Relaxed surfaces of MnZnTe2 (R3m)

Miller indices refer to the conventional cell with roughly a = 4.3 Å, c = 21.4 Å. A slab's termination, or an adsorbate's site, needn't be the most stable one. Unless it was free, the lattice is the bulk crystal's, which may come from another functional.

A (11-20) slab (10 Mn, 20 Te and 10 Zn atoms), relaxed in r2SCAN+rVV10:
40
Lattice="7.5022 0 0 -2.5022 14.3969 0 0 0 23.0165" pbc="T T F"
Te 1.298 6.216 6.861
Te 3.798 13.414 6.861
Te 3.783 2.745 7.019
Te -1.219 9.944 7.019
Mn 4.096 0.198 7.742
Zn 1.545 3.808 7.732
Mn -0.907 7.396 7.742
Zn 4.045 11.006 7.732
Mn 2.327 7.083 9.2
Mn 4.827 14.282 9.2
Zn 4.884 3.487 9.276
Te 4.856 6.144 9.332
Zn -0.119 10.686 9.276
Te -0.146 13.342 9.332
Te -0.1 2.625 9.352
Te 2.4 9.823 9.352
Te 3.679 2.64 11.508
Zn 1.161 3.498 11.508
Te 1.164 6.164 11.508
Mn 6.132 7.108 11.508
Te -1.323 9.838 11.508
Zn 3.661 10.697 11.508
Te 3.664 13.362 11.508
Mn 1.13 14.306 11.508
Te -0.1 2.625 13.664
Zn 4.884 3.487 13.74
Te 4.856 6.144 13.684
Te 2.4 9.823 13.664
Zn -0.119 10.686 13.74
Te -0.146 13.342 13.684
Mn 2.327 7.083 13.817
Mn 4.827 14.282 13.817
Mn 4.096 0.198 15.274
Zn 1.545 3.808 15.285
Mn -0.907 7.396 15.274
Zn 4.045 11.006 15.285
Te 3.783 2.745 15.997
Te -1.219 9.944 15.997
Te 1.298 6.216 16.155
Te 3.798 13.414 16.155

A (01-18) slab (10 Mn, 20 Te and 10 Zn atoms), relaxed in r2SCAN+rVV10 with the first 8 atoms held:
40
Lattice="8.6813 0 0 -4.2674 12.3758 0 0 0 23.1454" pbc="T T F"
Te -2.183 10.966 11.531
Te 2.157 10.966 11.531
Mn 4.265 0.183 11.597
Mn 8.605 0.183 11.597
Te 2.128 4.832 11.614
Te 6.468 4.832 11.614
Zn -0.04 6.359 11.579
Zn 4.3 6.359 11.579
Te 2.178 4.612 6.876
Te 6.518 4.612 6.876
Te -2.178 10.82 7.111
Te 2.163 10.82 7.111
Mn 0.019 5.843 7.754
Mn 4.359 5.843 7.754
Zn -0.008 12.031 7.82
Zn 4.333 12.031 7.82
Mn 2.114 3.358 9.265
Mn 6.455 3.358 9.265
Zn -2.186 9.446 9.346
Zn 2.155 9.446 9.346
Te -0.067 1.731 9.361
Te 4.274 1.731 9.361
Te -0.017 7.915 9.451
Te 4.324 7.915 9.451
Te -0.064 1.828 13.73
Te 4.276 1.828 13.73
Te -0.047 7.902 13.747
Te 4.293 7.902 13.747
Zn 2.108 3.359 13.87
Zn 6.448 3.359 13.87
Mn -2.21 9.531 13.864
Mn 2.13 9.531 13.864
Mn -0.085 5.827 15.434
Mn 4.256 5.827 15.434
Zn 0 12.19 15.352
Zn 4.34 12.19 15.352
Te -2.171 11.025 16.125
Te 2.169 11.025 16.125
Te 2.086 4.523 16.216
Te 6.427 4.523 16.216

A (0001) slab (4 Mn, 8 Te and 4 Zn atoms), relaxed in r2SCAN+rVV10 with the first 8 atoms held:
16
Lattice="4.3682 0 0 0 7.5022 0 0 0 26.0356" pbc="T T F"
Te 2.184 1.254 10.838
Te 0 5.005 10.838
Zn 0 2.497 11.697
Zn 2.184 6.248 11.697
Te 0 2.496 14.338
Te 2.184 6.247 14.338
Mn 2.184 3.748 15.318
Mn 0 7.499 15.318
Te 0 0 7.122
Te 2.184 3.751 7.122
Mn 2.184 1.235 8.072
Mn 0 4.986 8.072
Zn 2.184 0.697 17.11
Zn 0 4.449 17.11
Te 2.184 3.218 18.037
Te 0 6.969 18.036

A (01-15) slab (6 Mn, 12 Te and 6 Zn atoms, net moment 0.5 μB), relaxed in r2SCAN+rVV10 with the first 12 atoms held:
24
Lattice="4.3682 0 0 -2.1841 9.5339 0 0 0 30.2183" pbc="T T F"
Te 2.184 8.64 11.447
Mn 0 7.08 11.749
Te 2.184 2.564 12.804
Zn 0 1.1 13.179
Te 0 6.181 14.279
Mn 2.184 4.62 14.582
Te 0 0.104 15.637
Zn 0 8.175 16.011
Te 2.184 3.721 17.111
Mn 0 2.161 17.414
Te 0 7.179 18.469
Zn 2.184 5.715 18.844
Te 2.184 7.563 7.112
Zn 0 6.613 8.103
Te 2.184 1.645 8.375
Mn 0 0.112 8.864
Te 0 4.944 10.096
Zn 2.184 3.42 10.235
Te 0 1.104 19.916
Mn 0 9.142 20.391
Zn 0 3.464 20.894
Te 2.184 4.761 21.381
Mn 2.184 7.568 21.548
Te 0 8.271 22.891
